Relaxed point defects in NiGe2 (Cmce)

Each is one defect in a periodic cell, named by the atoms that it adds and removes. Nearby atoms may have rearranged, and its site needn't be the most stable one. Unless it was free, the lattice is the bulk crystal's, which may come from another functional.

Ga in place of one Ni atom (GaGe48Ni23), relaxed in r2SCAN:
72
Lattice="10.806 0 0 -5.403 8.6094 5.7306 0 17.2188 22.9225" pbc="T T T"
Ni 9.806 0.001 0.001
Ge 5.387 0.883 0.902
Ge 8.131 1.384 1.423
Ge 2.777 1.516 1.558
Ni 1.231 2.885 2.886
Ni 9.529 2.908 2.904
Ge 0.018 4.864 3.765
Ge 2.696 4.343 4.307
Ge 8.091 4.327 4.307
Ge 5.38 4.838 4.824
Ni -1.221 5.714 5.716
Ni 1.27 5.784 5.727
Ge 5.33 6.528 6.693
Ge 2.726 7.163 7.157
Ge 8.198 7.02 7.276
Ge 0.031 6.624 7.702
Ge 5.327 9.565 7.811
Ni -1.225 8.621 8.636
Ni 1.264 8.608 8.575
Ge 5.385 7.712 9.509
Ge 0.016 10.595 9.504
Ge 2.689 10.08 10.036
Ge -2.707 10.078 10.056
Ge 5.399 10.596 10.582
Ni 4.138 8.612 11.462
Ni 6.637 8.612 11.463
Ni -1.265 11.454 11.47
Ni 1.232 11.488 11.467
Ge 0.017 9.497 12.356
Ge 5.403 12.381 12.358
Ge 2.688 10.013 12.888
Ge 8.099 10.007 12.885
Ge -2.72 12.885 12.884
Ge 2.685 12.871 12.887
Ge -0.019 12.358 13.426
Ni 4.12 11.506 14.297
Ni 6.623 11.494 14.312
Ni 1.22 14.341 14.345
Ni -1.283 14.324 14.357
Ge 5.384 13.475 15.229
Ge 2.683 12.947 15.77
Ge 8.088 12.961 15.77
Ge -2.714 15.819 15.766
Ge 2.697 15.825 15.773
Ge 0.001 13.451 16.298
Ge 5.421 16.335 16.3
Ni 6.636 14.346 17.188
Ni 4.139 14.376 17.185
Ge -0.004 15.237 18.073
Ge 2.697 15.753 18.599
Ge 8.092 15.754 18.62
Ge -0.018 18.12 19.146
Ge 5.42 15.237 19.152
Ni 4.178 17.208 20.018
Ni 6.666 17.226 20.082
Ge -0.076 16.267 20.845
Ge 5.434 19.209 20.953
Ge 2.794 18.811 21.378
Ge -2.678 18.67 21.5
Ge -0.075 19.305 21.964
Ga 1.425 17.222 22.924
Ni 4.183 20.115 22.939
Ni 6.673 20.05 22.93
Ge -0.023 20.995 23.832
Ge 2.687 21.503 24.347
Ge -2.707 21.491 24.35
Ge 5.42 20.969 24.892
Ni -4.172 22.948 25.772
Ni 4.126 22.922 25.75
Ge -2.625 24.316 27.101
Ge 2.727 24.447 27.231
Ge -0.015 24.949 27.754

Ga in place of one Ge atom (GaGe47Ni24), relaxed in r2SCAN:
72
Lattice="10.806 0 0 -5.403 8.6094 5.7306 0 17.2188 22.9225" pbc="T T T"
Ge 5.367 0.901 0.909
Ga 2.705 1.413 1.434
Ge 8.108 1.403 1.434
Ni 1.243 2.882 2.881
Ni 9.556 2.867 2.865
Ge -0.004 4.856 3.771
Ge 2.701 4.338 4.301
Ge 8.107 4.339 4.299
Ge 5.403 4.85 4.83
Ni 1.25 5.745 5.738
Ni -1.25 5.751 5.734
Ni -4.17 8.593 5.72
Ge 5.405 6.63 6.627
Ge 2.705 7.15 7.164
Ge 8.108 7.184 7.165
Ge 0.005 6.63 7.702
Ge 5.446 9.51 7.689
Ni -1.226 8.593 8.61
Ni 1.265 8.614 8.599
Ge 5.411 7.732 9.486
Ge 0.005 10.589 9.494
Ge -2.694 10.074 9.991
Ge 2.709 10.077 10.032
Ge 5.409 10.595 10.565
Ni 6.662 8.619 11.453
Ni -1.249 11.474 11.456
Ni 1.254 11.483 11.463
Ge 0.003 9.499 12.365
Ge 5.403 12.373 12.365
Ge 2.705 10.012 12.895
Ge 8.108 10.017 12.895
Ge -2.698 12.881 12.895
Ge 2.705 12.896 12.895
Ge 0.007 12.373 13.425
Ni 4.156 11.483 14.327
Ni 6.659 11.474 14.335
Ni -1.243 14.354 14.321
Ni 1.257 14.36 14.325
Ge 5.41 13.459 15.229
Ge 2.706 12.948 15.761
Ge 8.112 12.948 15.759
Ge -2.692 15.814 15.761
Ge 2.709 15.817 15.762
Ge 0.012 13.465 16.289
Ge 5.416 16.326 16.3
Ni 4.157 14.349 17.198
Ni 6.658 14.342 17.199
Ni -1.242 17.218 17.191
Ge 0.006 15.24 18.088
Ge 8.108 15.743 18.626
Ge 2.705 15.757 18.626
Ge 5.404 15.24 19.164
Ge 0.004 18.109 19.156
Ni 4.151 17.228 20.067
Ni 6.652 17.219 20.06
Ge -0.005 16.326 20.951
Ge 5.404 19.204 20.956
Ge -2.702 18.687 21.489
Ge 2.701 18.684 21.529
Ge 0.002 19.198 22.027
Ni 9.548 17.223 22.921
Ni 4.167 20.101 22.909
Ni 6.66 20.086 22.926
Ge 0.003 20.976 23.826
Ge -2.698 21.49 24.357
Ge 2.705 21.458 24.356
Ge 5.407 20.976 24.887
Ni -4.151 22.959 25.784
Ni 4.154 22.951 25.783
Ge -2.702 24.426 27.22
Ge 2.699 24.424 27.221
Ge -0.001 24.951 27.766

One interstitial H atom (Ge24HNi12), relaxed in r2SCAN with the lattice free:
37
Lattice="0 5.7464 -5.7387 5.4014 -14.4157 5.6891 0 -28.8314 11.3781" pbc="T T T"
Ge 0.04 3.738 -4.864
Ge 0.04 -0.979 -2.014
Ge 2.764 -4.316 -1.475
Ge 0.041 -3.796 -0.935
Ni 1.303 -5.787 -0.046
Ge 0.041 -7.778 0.843
Ge 2.742 -10.141 1.37
Ge 2.764 -7.258 1.383
Ge 0.04 -10.595 1.922
Ge 0.04 -4.914 1.892
Ni 1.298 -14.44 2.817
Ni 4.185 -11.55 2.782
Ni 1.302 -8.66 2.823
Ge 0.04 -12.406 3.754
Ge 2.719 -18.732 4.214
Ge 2.742 -15.848 4.228
Ge 2.717 -12.962 4.244
Ge 0.04 -15.312 4.771
H 0.053 -20.203 5.643
Ni 4.178 -20.203 5.643
Ni 1.294 -17.278 5.656
Ni 4.191 -14.456 5.681
Ge 0.041 -19.031 6.818
Ge 2.742 -24.557 7.058
Ge 2.719 -21.673 7.072
Ge 2.766 -18.773 7.092
Ge 0.042 -22.183 7.614
Ni 4.185 -28.856 8.504
Ni 1.298 -25.966 8.469
Ni 4.181 -23.076 8.512
Ge 0.042 -23.969 9.41
Ge 2.742 -30.265 9.916
Ge 2.766 -27.379 9.933
Ge 0.041 -27.12 10.206
Ni 4.191 -31.696 11.344
Ni 1.294 -28.874 11.369
Ge 2.717 -33.189 12.78

One interstitial O atom (Ge48Ni24O), relaxed in r2SCAN with the lattice free:
73
Lattice="-10.7943 0 0 5.3972 8.6124 5.7086 21.5886 17.3018 -0.116" pbc="T T T"
Ni 14.945 14.406 -0.056
Ni -6.63 2.889 -0.02
Ni 4.164 8.63 -0.048
Ni 6.668 8.623 -0.039
Ni 17.471 14.369 0.003
Ge 16.217 18.171 0.745
Ge 10.812 9.618 0.796
Ge 10.809 15.299 0.802
Ge 0.03 3.801 0.907
Ge 5.395 6.64 0.864
Ge 5.419 12.374 0.898
Ge 8.13 15.817 1.338
Ge 13.499 15.823 1.339
Ge 13.53 18.684 1.296
Ge 18.897 18.698 1.291
Ge -2.652 4.282 1.415
Ge 2.668 4.277 1.41
Ge -2.722 7.158 1.391
Ge 2.731 7.181 1.371
Ge 2.731 10.069 1.359
Ge 8.11 10.053 1.371
Ge 8.123 12.918 1.378
Ge 13.515 12.929 1.358
Ge -0.001 6.959 1.619
Ge -5.393 3.768 1.936
Ge 5.416 9.499 1.944
Ge 10.817 12.426 1.893
Ge 16.202 15.282 1.875
Ge 10.81 18.146 1.854
Ni 14.965 17.291 2.742
Ni 17.468 17.299 2.734
Ni 20.345 20.103 2.743
Ni -4.138 5.743 2.839
O 0.364 5.743 2.839
Ni 4.128 5.743 2.839
Ni -1.243 8.686 2.819
Ni 1.28 8.739 2.8
Ni 4.171 11.497 2.82
Ni 6.673 11.489 2.828
Ni 9.574 14.394 2.781
Ni 12.066 14.394 2.781
Ni 12.074 20.05 2.763
Ge 16.21 19.289 3.618
Ge 5.401 7.718 3.742
Ge 0.016 10.643 3.708
Ge 5.408 13.507 3.687
Ge 10.817 16.363 3.669
Ge 21.588 21.83 3.944
Ge 2.705 12.966 4.224
Ge 8.13 12.972 4.225
Ge 8.123 15.871 4.184
Ge 13.515 15.859 4.204
Ge 13.525 18.72 4.204
Ge 18.904 18.735 4.191
Ge 13.525 21.608 4.191
Ge 18.867 21.63 4.172
Ge -2.652 7.205 4.264
Ge 2.668 7.209 4.268
Ge 2.736 10.105 4.267
Ge 8.103 10.091 4.271
Ge 5.419 16.415 4.665
Ge 16.189 22.149 4.698
Ge 0.03 7.686 4.771
Ge 5.423 10.618 4.817
Ge 10.809 13.49 4.76
Ge 10.812 19.171 4.766
Ni 4.151 14.383 5.618
Ni 6.677 14.42 5.56
Ni 14.959 20.159 5.61
Ni 17.463 20.165 5.602
Ni 17.458 25.889 5.585
Ni 4.165 8.598 5.698
Ni 1.267 11.512 5.686

One interstitial F atom (FGe48Ni24), relaxed in r2SCAN with the lattice free:
73
Lattice="-10.7992 0 0 5.3996 8.6171 5.7151 21.5983 17.3162 -0.1236" pbc="T T T"
Ni 14.954 14.446 -0.103
Ni 17.452 14.446 -0.102
Ni -6.653 2.859 0.007
Ni -4.139 2.859 0.007
Ni 4.138 8.644 0
Ni 6.669 8.645 -0.001
Ge 0.004 3.907 0.839
Ge 10.803 9.548 0.844
Ge 5.403 12.425 0.787
Ge 10.802 15.34 0.819
Ge 16.202 18.189 0.78
Ge 5.403 6.615 0.984
Ge 8.091 12.938 1.33
Ge 13.515 12.939 1.329
Ge 8.139 15.831 1.332
Ge 13.467 15.831 1.332
Ge 13.535 18.716 1.314
Ge 18.87 18.717 1.313
Ge -2.705 4.3 1.416
Ge 2.712 4.3 1.416
Ge -2.693 7.171 1.407
Ge 2.7 7.171 1.408
Ge 2.687 10.066 1.379
Ge 8.12 10.066 1.379
Ge 21.602 18.652 1.408
Ge 0.004 6.679 1.936
Ge 5.404 9.524 1.908
Ge 10.803 12.395 1.899
Ge 16.203 15.323 1.855
Ge -5.396 3.735 1.995
Ni 12.065 20.259 2.746
Ni 20.34 20.26 2.745
Ni -1.245 8.639 2.825
Ni 1.252 8.639 2.825
Ni 4.149 11.545 2.771
Ni 6.658 11.545 2.772
Ni 9.541 14.335 2.781
Ni 12.065 14.336 2.78
F 10.796 17.297 2.763
Ni 14.942 17.297 2.763
Ni 17.464 17.297 2.763
Ni -4.142 5.733 2.878
Ni 4.149 5.733 2.879
Ge 21.602 22.2 3.628
Ge 5.404 7.755 3.742
Ge 0.004 10.6 3.714
Ge 5.403 13.544 3.655
Ge 16.203 19.271 3.672
Ge 10.803 15.943 4.119
Ge 2.7 10.107 4.243
Ge 8.106 10.107 4.243
Ge 2.712 12.979 4.234
Ge 8.094 12.978 4.235
Ge 8.07 15.878 4.214
Ge 13.535 15.878 4.213
Ge 13.467 18.764 4.195
Ge 18.939 18.764 4.195
Ge 13.515 21.656 4.198
Ge 18.89 21.656 4.197
Ge -2.68 7.212 4.271
Ge 2.687 7.212 4.272
Ge 5.403 10.663 4.666
Ge 5.403 16.406 4.747
Ge 10.802 19.255 4.708
Ge 16.202 22.17 4.74
Ge 0.004 7.731 4.806
Ge 10.803 13.371 4.811
Ni 4.146 14.42 5.643
Ni 6.66 14.42 5.643
Ni 14.954 20.149 5.629
Ni 17.452 20.149 5.629
Ni -4.13 8.634 5.652
Ni 4.138 8.635 5.651

One interstitial B atom (BGe48Ni24), relaxed in r2SCAN with the lattice free:
73
Lattice="-10.8228 0.0067 -0.0861 5.3599 8.6134 -5.7321 -0.1953 17.2236 -23.1153" pbc="T T T"
Ge -2.918 24.347 -27.467
Ge 2.489 24.371 -27.42
Ge -0.214 23.853 -26.922
Ni -4.363 22.957 -26.008
Ni 3.978 22.988 -25.989
Ge -0.225 22.08 -25.124
Ge 2.5 21.589 -24.697
Ge -2.928 21.56 -24.567
Ge -0.229 19.184 -24.059
Ge -5.624 22.062 -24.036
Ni -6.893 20.036 -23.297
Ni -1.447 17.235 -23.11
Ni -4.395 20.102 -23.078
Ge -5.599 18.114 -22.255
Ge 2.539 18.541 -21.669
Ge -2.876 18.637 -21.675
Ge -0.135 18.123 -21.12
Ni -6.804 17.209 -20.282
Ni -4.307 17.229 -20.257
Ge -0.123 16.336 -19.307
Ge -8.257 15.81 -18.837
Ge -2.825 15.868 -18.828
Ge -5.576 16.377 -18.301
Ni -4.333 14.5 -17.478
Ni -6.812 14.339 -17.409
Ni -1.367 17.226 -17.35
Ni 1.128 17.202 -17.304
Ge -5.709 12.326 -16.547
Ge -3.25 12.675 -16.481
Ge -0.145 15.217 -16.403
Ge -8.295 12.875 -15.93
Ge -2.829 15.714 -15.9
Ge 2.572 15.715 -15.873
Ge -5.512 15.222 -15.415
Ge -0.252 12.31 -15.257
B -2.261 12.77 -14.812
Ni -6.695 11.471 -14.5
Ni -4.107 11.502 -14.407
Ni 1.135 14.297 -14.417
Ni -1.328 14.511 -14.339
Ge -5.474 13.455 -13.589
Ge -0.057 10.568 -13.484
Ge -8.172 10.08 -13.058
Ge -2.746 10.05 -12.982
Ge 2.651 12.931 -12.972
Ge -2.737 12.991 -12.834
Ge -5.447 10.597 -12.51
Ge -0.02 13.464 -12.403
Ni -1.296 11.487 -11.519
Ni 1.21 11.454 -11.507
Ge -0.074 9.492 -10.643
Ge -2.773 9.985 -10.126
Ge 2.648 9.964 -10.085
Ge -5.469 9.498 -9.625
Ni -1.316 8.555 -8.708
Ni 1.18 8.615 -8.648
Ge -5.435 7.766 -7.783
Ge -2.757 7.17 -7.256
Ge -8.181 7.276 -7.255
Ge -0.055 7.72 -6.689
Ni -1.28 5.727 -5.799
Ni 1.213 5.749 -5.769
Ni -4.213 8.598 -5.819
Ge -0.027 3.748 -4.876
Ge -5.411 6.64 -4.895
Ge -8.133 4.275 -4.391
Ge -2.716 4.252 -4.345
Ge -5.394 3.758 -3.824
Ni -9.599 2.869 -2.968
Ni -1.278 2.852 -2.921
Ge -5.42 1.963 -2.046
Ge -8.135 1.416 -1.57
Ge -2.74 1.486 -1.453

One interstitial C atom (CGe48Ni24), relaxed in r2SCAN with the lattice free:
73
Lattice="-10.8508 -0.0911 0.0575 -5.3215 8.6102 -5.7328 0.2691 17.327 -23.0227" pbc="T T T"
Ni -14.545 25.816 -28.67
Ge -7.773 24.601 -27.335
Ge -13.206 24.371 -27.215
Ge -10.561 23.867 -26.705
Ni -6.392 23.077 -25.93
Ni -14.725 22.962 -25.846
Ge -10.564 22.085 -24.925
Ge -13.266 21.581 -24.386
Ge -7.825 21.629 -24.435
Ge -10.486 19.248 -23.856
Ge -5.123 22.144 -23.926
Ni -0.838 17.448 -23.027
Ni -3.863 20.142 -23.002
Ni -6.37 20.179 -23.001
Ge -5.187 18.209 -22.028
Ge -13.255 18.637 -21.517
Ge -7.838 18.66 -21.533
Ge -10.543 18.123 -20.979
Ni -3.934 17.253 -20.146
Ni -6.448 17.286 -20.029
Ge -10.616 16.329 -19.185
Ge -2.497 15.87 -18.701
Ge -7.919 15.845 -18.649
Ge -5.2 16.359 -18.135
Ni -6.473 14.365 -17.211
Ni -3.977 14.39 -17.241
Ni -11.865 17.178 -17.212
Ge -5.212 12.404 -16.321
Ge -10.634 15.215 -16.323
Ge -7.944 12.889 -15.795
Ge -2.525 12.911 -15.815
Ge -13.34 15.693 -15.846
Ge -7.899 15.766 -15.758
Ge -10.642 12.333 -15.243
Ge -5.193 15.281 -15.224
Ni -3.993 11.481 -14.379
Ni -11.9 14.256 -14.362
Ni -9.403 14.347 -14.355
Ni -6.509 11.487 -14.347
Ge -5.268 13.456 -13.461
Ge -10.672 10.554 -13.429
Ge -7.992 10.055 -12.93
Ge -2.57 10.127 -12.896
Ge -13.364 12.839 -12.898
Ge -7.96 12.97 -12.909
Ge -5.306 10.557 -12.399
Ge -10.709 13.456 -12.369
Ni -4.032 8.624 -11.469
Ni -9.432 11.507 -11.502
Ni -11.921 11.4 -11.443
Ge -10.698 9.456 -10.58
Ge -7.991 10.03 -10.096
Ge -13.384 9.928 -9.983
Ge -5.272 9.489 -9.516
Ni -9.419 8.643 -8.715
Ni -11.917 8.542 -8.507
Ge -5.174 7.741 -7.702
Ge -7.718 7.446 -7.492
Ge -2.542 7.199 -7.183
Ge -10.646 7.705 -6.478
C -8.874 6.96 -6.061
Ni -9.587 5.261 -5.651
Ni -12.023 5.707 -5.677
Ge -0.019 3.645 -4.819
Ge -5.38 6.639 -4.846
Ge -2.67 4.288 -4.327
Ge -8.069 4.129 -4.204
Ge -5.388 3.73 -3.762
Ni -1.213 2.872 -2.876
Ni -9.541 2.737 -2.782
Ge -5.365 1.935 -1.954
Ge -2.646 1.503 -1.456
Ge -8.068 1.378 -1.352

One interstitial S atom (Ge48Ni24S), relaxed in r2SCAN with the lattice free:
73
Lattice="-10.9209 -0.0298 0.1125 -5.3764 8.6645 -5.7545 0.2883 17.3966 -23.1859" pbc="T T T"
Ge -13.331 24.429 -27.391
Ge -7.857 24.576 -27.448
Ge -10.603 24.061 -26.894
Ni -6.392 23.13 -26.06
Ni -14.795 23.123 -25.95
Ge -10.6 22.263 -25.088
Ge -7.862 21.761 -24.687
Ge -13.305 21.72 -24.513
Ge -5.065 22.28 -24.1
Ge -10.657 19.303 -24.009
Ni -6.24 20.294 -23.337
Ni -3.792 20.272 -23.168
Ge -5.027 18.287 -22.316
Ge -7.583 18.427 -22.053
Ge -13.319 18.747 -21.59
S -8.659 20.366 -21.503
Ge -10.674 18.232 -21.028
Ni -3.974 17.415 -20.278
Ni -6.486 17.344 -20.21
Ge -10.725 16.442 -19.248
Ge -2.51 15.998 -18.867
Ge -7.989 15.968 -18.763
Ge -5.234 16.484 -18.266
Ni -6.51 14.543 -17.383
Ni -3.966 14.573 -17.421
Ni -11.987 17.318 -17.248
Ge -5.448 12.492 -16.515
Ge -2.039 13.462 -16.356
Ge -10.67 15.354 -16.382
Ge -7.97 15.845 -15.856
Ge -8.038 13.022 -15.835
Ge -13.477 15.984 -15.784
Ge -5.248 15.326 -15.375
Ge -10.689 12.417 -15.3
Ni -6.577 11.59 -14.452
Ni -9.502 14.419 -14.417
Ni -11.999 14.484 -14.34
Ni -4.158 11.51 -13.87
Ge -10.836 10.654 -13.486
Ge -5.343 13.571 -13.526
Ge -8.072 10.183 -12.972
Ge -8.053 13.024 -12.968
Ge -2.58 10.053 -12.939
Ge -13.491 13.092 -12.833
Ge -10.761 13.53 -12.403
Ge -5.48 10.64 -12.259
Ni -4.087 8.648 -11.48
Ni -12.015 11.53 -11.475
Ni -9.522 11.548 -11.524
Ge -10.793 9.552 -10.584
Ge -13.518 10.073 -10.065
Ge -8.088 10.091 -10.061
Ge -5.334 9.559 -9.521
Ni -12.085 8.661 -8.605
Ni -9.571 8.666 -8.606
Ge -5.367 7.759 -7.722
Ge -2.668 7.264 -7.261
Ge -8.139 7.231 -7.151
Ge -10.835 7.743 -6.645
Ni -12.139 5.759 -5.714
Ni -9.642 5.793 -5.655
Ni -6.671 8.588 -5.733
Ni -15.084 8.584 -5.626
Ge -5.425 6.646 -4.839
Ge -10.948 3.799 -4.717
Ge -8.152 4.266 -4.327
Ge -2.699 4.276 -4.325
Ge -5.39 3.769 -3.785
Ni -1.237 2.878 -2.885
Ni -9.638 2.854 -2.816
Ge -5.361 1.987 -2.014
Ge -8.128 1.467 -1.467
Ge -2.685 1.455 -1.428
